Relaxed structures: R-3c AlF3(01-12) on I-42d SiO2(100)

3 cells of AlF3(01-12) on 2 of SiO2(100), with [01-1-1] along [010]; the film is strained by +1.5% and −2.2% in the plane and +0.2% along its normal. The learned potential PET-MAD placed the film on the substrate, for up to three pairs of terminations. DFT then relaxed up to 6 Å on each side of the interface, with the rest of the substrate held and the rest of the film rigid, and the same atoms of each slab alone.

The interface (36 Al, 108 F, 64 O and 32 Si atoms), relaxed in r2SCAN+rVV10:
240
Lattice="4.8856 0 0 0 14.5961 0 0 0 53.76" pbc="T T F"
O 4.088 0.757 6.555
O 4.088 8.055 6.555
O 1.067 2.741 7.23
O 1.067 10.04 7.23
Si 4.718 1.635 7.614
Si 4.718 8.933 7.614
Si 2.17 3.279 8.193
Si 2.17 10.577 8.193
O 3.626 2.753 8.343
O 3.626 10.051 8.343
O 0.542 1.015 8.991
O 1.863 4.591 9.013
O 0.542 8.313 8.991
O 1.863 11.889 9.013
O 3.744 6.358 9.67
O 3.744 13.656 9.67
Si 0.041 0.046 10.178
Si 2.49 5.525 10.223
Si 0.041 7.345 10.178
Si 2.49 12.823 10.223
O 1.292 6.47 10.713
O 1.292 13.768 10.713
O 4.358 0.913 11.418
O 2.968 4.554 11.411
O 4.358 8.211 11.418
O 2.968 11.852 11.411
O 1.221 2.737 12.117
O 1.221 10.035 12.117
Si 0 1.824 12.644
Si 2.443 3.649 12.644
Si 0 9.123 12.644
Si 2.443 10.947 12.644
O 3.664 2.737 13.171
O 3.664 10.035 13.171
O 0.527 0.912 13.865
O 1.916 4.561 13.865
O 0.527 8.21 13.865
O 1.916 11.859 13.865
O 3.664 6.386 14.56
O 3.664 13.684 14.56
Si 0 0 15.087
Si 2.443 5.474 15.087
Si 0 7.298 15.087
Si 2.443 12.772 15.087
O 1.221 6.386 15.614
O 1.221 13.684 15.614
O 4.359 0.912 16.308
O 2.97 4.561 16.308
O 4.359 8.21 16.308
O 2.97 11.859 16.308
O 1.221 2.737 17.003
O 1.221 10.035 17.003
Si 0 1.824 17.53
Si 2.443 3.649 17.53
Si 0 9.123 17.53
Si 2.443 10.947 17.53
O 3.664 2.737 18.057
O 3.664 10.035 18.057
O 0.527 0.912 18.751
O 1.916 4.561 18.751
O 0.527 8.21 18.751
O 1.916 11.859 18.751
O 3.664 6.386 19.445
O 3.664 13.684 19.445
Si 0 0 19.973
Si 2.443 5.474 19.973
Si 0 7.298 19.973
Si 2.443 12.772 19.973
O 1.218 6.376 20.495
O 1.227 13.699 20.496
O 4.318 0.905 21.159
O 2.96 4.557 21.17
O 4.468 8.226 21.235
O 2.861 11.817 21.223
O 0.801 3.101 21.694
Si 4.636 2.012 22.27
Si 2.178 3.704 22.29
O 1.07 10.176 22.296
Si 4.791 9.099 22.565
Si 2.415 11.041 22.588
O 3.22 2.584 22.755
O 3.489 9.912 22.998
O 1.85 4.635 23.546
O 0.406 1.372 23.586
O 0.242 8.068 23.799
O 2.303 12.083 23.794
O 3.144 14.548 24.38
O 4.106 5.664 24.503
Si 4.642 0.403 24.687
Si 0.248 6.849 24.819
Si 2.61 5.097 24.895
Si 2.236 13.255 24.912
O 0.701 13.771 24.9
O 1.737 6.446 25.26
F 4.705 1.401 26.012
O 2.616 3.983 26.009
F 4.602 7.339 26.32
F 0.198 11.521 26.32
O 2.679 12.932 26.378
F 0.895 5.032 27.611
F 3.42 10.128 27.618
F 0.988 9.636 27.696
F 0.957 14.522 27.737
F 3.364 0.438 27.811
Al 2.409 3.95 27.776
F 3.373 5.54 27.814
F 1.361 2.468 27.899
Al 4.835 1.372 27.986
Al 0.017 11.21 27.956
Al 2.454 13.468 28.025
F 3.847 2.89 28.087
Al 4.845 6.431 28.123
F 1.494 7.365 28.232
Al 2.427 8.888 28.277
F 3.873 7.884 28.534
F 1.495 12.033 28.541
F 3.951 12.598 28.546
F 2.269 4.204 29.643
F 4.84 1.116 29.75
F 4.858 5.927 29.802
F 4.733 10.61 29.778
F 2.312 14.035 29.786
F 2.299 9.346 29.911
F 3.189 2.397 31.177
F 0.732 2.947 31.202
F 3.219 7.317 31.17
F 0.773 7.818 31.189
F 3.179 12.104 31.2
F 0.735 12.649 31.181
Al 4.674 1.446 31.52
Al 2.221 3.868 31.463
Al 4.686 6.338 31.539
Al 4.67 11.176 31.499
Al 2.222 13.595 31.504
Al 2.234 8.783 31.599
F 3.684 4.863 31.772
F 1.278 5.365 31.831
F 3.71 14.561 31.823
F 1.254 0.485 31.855
F 3.725 9.691 31.922
F 1.256 10.236 31.93
F 4.583 1.922 33.26
F 2.116 3.404 33.259
F 4.583 6.787 33.26
F 2.116 8.269 33.259
F 4.583 11.653 33.26
F 2.116 13.134 33.259
F 3.001 0.488 34.642
F 3.001 5.353 34.642
F 3.001 10.219 34.642
F 0.554 4.833 34.655
F 0.554 9.698 34.655
F 0.554 14.563 34.655
Al 4.474 1.445 34.992
Al 2.031 3.879 34.992
Al 4.474 6.311 34.992
Al 2.031 8.744 34.992
Al 4.474 11.176 34.992
Al 2.031 13.609 34.992
F 1.062 2.404 35.34
F 3.508 2.922 35.328
F 1.062 7.269 35.34
F 3.508 7.788 35.328
F 1.062 12.134 35.34
F 3.508 12.653 35.328
F 4.366 0.971 36.724
F 1.947 4.355 36.725
F 4.366 5.836 36.724
F 1.947 9.22 36.725
F 4.366 10.702 36.724
F 1.947 14.085 36.725
F 2.804 2.4 38.12
F 0.365 2.92 38.107
F 2.804 7.265 38.12
F 0.365 7.786 38.107
F 2.804 12.131 38.12
F 0.365 12.651 38.107
Al 4.281 1.446 38.457
Al 1.838 3.878 38.457
Al 4.281 6.311 38.457
Al 1.838 8.743 38.457
Al 4.281 11.177 38.457
Al 1.838 13.609 38.457
F 0.871 0.49 38.793
F 3.312 4.836 38.806
F 0.871 5.355 38.793
F 3.312 9.702 38.806
F 0.871 10.22 38.793
F 3.312 14.567 38.806
F 4.197 1.922 40.191
F 1.73 3.404 40.189
F 4.197 6.787 40.191
F 1.73 8.269 40.189
F 4.197 11.653 40.191
F 1.73 13.134 40.189
F 2.614 0.488 41.572
F 0.168 4.833 41.585
F 2.614 5.353 41.572
F 0.168 9.698 41.585
F 2.614 10.219 41.572
F 0.168 14.563 41.585
Al 4.089 1.451 41.887
Al 4.089 6.317 41.887
Al 4.089 11.182 41.887
Al 1.641 3.886 41.97
Al 1.641 8.752 41.97
Al 1.641 13.617 41.97
F 0.673 2.399 42.283
F 3.12 2.918 42.278
F 0.673 7.264 42.283
F 3.12 7.784 42.278
F 0.673 12.13 42.283
F 3.12 12.649 42.278
F 3.974 0.926 43.592
F 3.974 5.791 43.592
F 3.974 10.657 43.592
F 1.551 4.329 43.733
F 1.551 9.194 43.733
F 1.551 14.059 43.733
F 4.848 2.93 45.093
F 4.848 7.795 45.093
F 4.848 12.661 45.093
Al 3.906 1.447 45.24
F 2.486 2.466 45.158
Al 3.906 6.313 45.24
F 2.486 7.331 45.158
Al 3.906 11.178 45.24
F 2.486 12.197 45.158
Al 1.441 3.916 45.6
Al 1.441 8.782 45.6
Al 1.441 13.647 45.6
F 2.912 0.119 45.828
F 0.432 0.573 45.78
F 2.912 4.984 45.828
F 0.432 5.438 45.78
F 2.912 9.85 45.828
F 0.432 10.303 45.78
F 1.308 3.436 47.193
F 1.308 8.301 47.193
F 1.308 13.167 47.193

The strained slab of R-3c AlF3(01-12) alone (36 Al and 108 F atoms), relaxed in r2SCAN+rVV10:
144
Lattice="4.8856 0 0 0 14.5961 0 0 0 34.56" pbc="T T F"
F 0.11 1.914 6.825
F 0.108 6.779 6.826
F 0.109 11.645 6.828
F 3.412 0.365 8.188
F 1.01 4.781 8.227
F 3.41 5.232 8.188
F 1.008 9.646 8.228
F 3.412 10.095 8.191
F 1.009 14.512 8.226
Al 4.881 1.434 8.415
Al 4.881 6.298 8.417
Al 4.88 11.164 8.418
Al 2.418 3.9 8.76
Al 2.417 8.765 8.761
Al 2.417 13.633 8.76
F 1.474 2.421 8.91
F 3.834 2.88 8.873
F 1.475 7.284 8.91
F 3.832 7.744 8.872
F 1.473 12.153 8.909
F 3.834 12.612 8.869
F 4.773 1.022 10.274
F 4.769 5.882 10.275
F 4.769 10.745 10.275
F 2.344 4.412 10.412
F 2.342 9.279 10.412
F 2.342 14.146 10.412
F 3.203 2.428 11.729
F 0.765 2.941 11.726
F 3.205 7.296 11.73
F 0.76 7.809 11.729
F 3.203 12.159 11.732
F 0.762 12.673 11.73
Al 4.678 1.46 12.035
Al 4.678 6.324 12.035
Al 4.678 11.189 12.035
Al 2.232 3.896 12.121
Al 2.231 8.761 12.12
Al 2.231 13.626 12.12
F 1.259 0.51 12.43
F 3.716 4.853 12.433
F 1.255 5.371 12.435
F 3.712 9.72 12.433
F 1.257 10.238 12.434
F 3.712 14.587 12.433
F 4.58 1.921 13.816
F 2.113 3.402 13.815
F 4.58 6.786 13.816
F 2.113 8.268 13.815
F 4.58 11.652 13.816
F 2.113 13.133 13.815
F 2.998 0.486 15.197
F 0.551 4.831 15.21
F 2.998 5.352 15.197
F 0.551 9.697 15.21
F 2.998 10.217 15.197
F 0.551 14.562 15.21
Al 4.471 1.444 15.547
Al 2.028 3.877 15.548
Al 4.471 6.31 15.547
Al 2.028 8.743 15.548
Al 4.471 11.175 15.547
Al 2.028 13.608 15.548
F 1.059 2.402 15.896
F 3.504 2.921 15.884
F 1.059 7.268 15.896
F 3.504 7.787 15.884
F 1.059 12.133 15.896
F 3.504 12.652 15.884
F 4.363 0.97 17.28
F 1.944 4.354 17.281
F 4.363 5.835 17.28
F 1.944 9.219 17.281
F 4.363 10.701 17.28
F 1.944 14.084 17.281
F 2.801 2.399 18.675
F 0.362 2.919 18.663
F 2.801 7.264 18.675
F 0.362 7.785 18.663
F 2.801 12.129 18.675
F 0.362 12.65 18.663
Al 4.277 1.445 19.013
Al 1.835 3.877 19.012
Al 4.277 6.31 19.013
Al 1.835 8.742 19.012
Al 4.277 11.175 19.013
Al 1.835 13.608 19.012
F 0.868 0.488 19.349
F 0.868 5.354 19.349
F 0.868 10.219 19.349
F 3.308 4.835 19.361
F 3.308 9.701 19.361
F 3.308 14.566 19.361
F 4.193 1.921 20.746
F 1.727 3.402 20.745
F 4.193 6.786 20.746
F 1.727 8.268 20.745
F 4.193 11.652 20.746
F 1.727 13.133 20.745
F 2.611 0.486 22.128
F 0.165 4.831 22.14
F 2.611 5.352 22.128
F 0.165 9.697 22.14
F 2.611 10.217 22.128
F 0.165 14.562 22.14
Al 4.086 1.45 22.442
Al 4.086 6.316 22.442
Al 4.086 11.181 22.442
Al 1.638 3.885 22.526
Al 1.638 8.75 22.526
Al 1.638 13.616 22.526
F 0.67 2.398 22.838
F 3.116 2.917 22.833
F 0.67 7.263 22.838
F 3.116 7.782 22.833
F 0.67 12.129 22.838
F 3.116 12.648 22.833
F 3.971 0.925 24.147
F 3.971 5.79 24.147
F 3.971 10.656 24.147
F 1.548 4.327 24.288
F 1.548 9.193 24.288
F 1.548 14.058 24.288
F 4.844 2.929 25.648
F 4.844 7.794 25.648
F 4.844 12.659 25.648
F 2.483 2.465 25.714
F 2.483 7.33 25.714
F 2.483 12.195 25.714
Al 3.903 1.446 25.796
Al 3.903 6.311 25.796
Al 3.903 11.177 25.796
Al 1.438 3.915 26.155
Al 1.438 8.78 26.155
Al 1.438 13.646 26.155
F 0.429 0.572 26.336
F 0.429 5.437 26.336
F 0.429 10.302 26.336
F 2.909 0.118 26.383
F 2.909 4.983 26.383
F 2.909 9.849 26.383
F 1.304 3.435 27.749
F 1.304 8.3 27.749
F 1.304 13.165 27.749
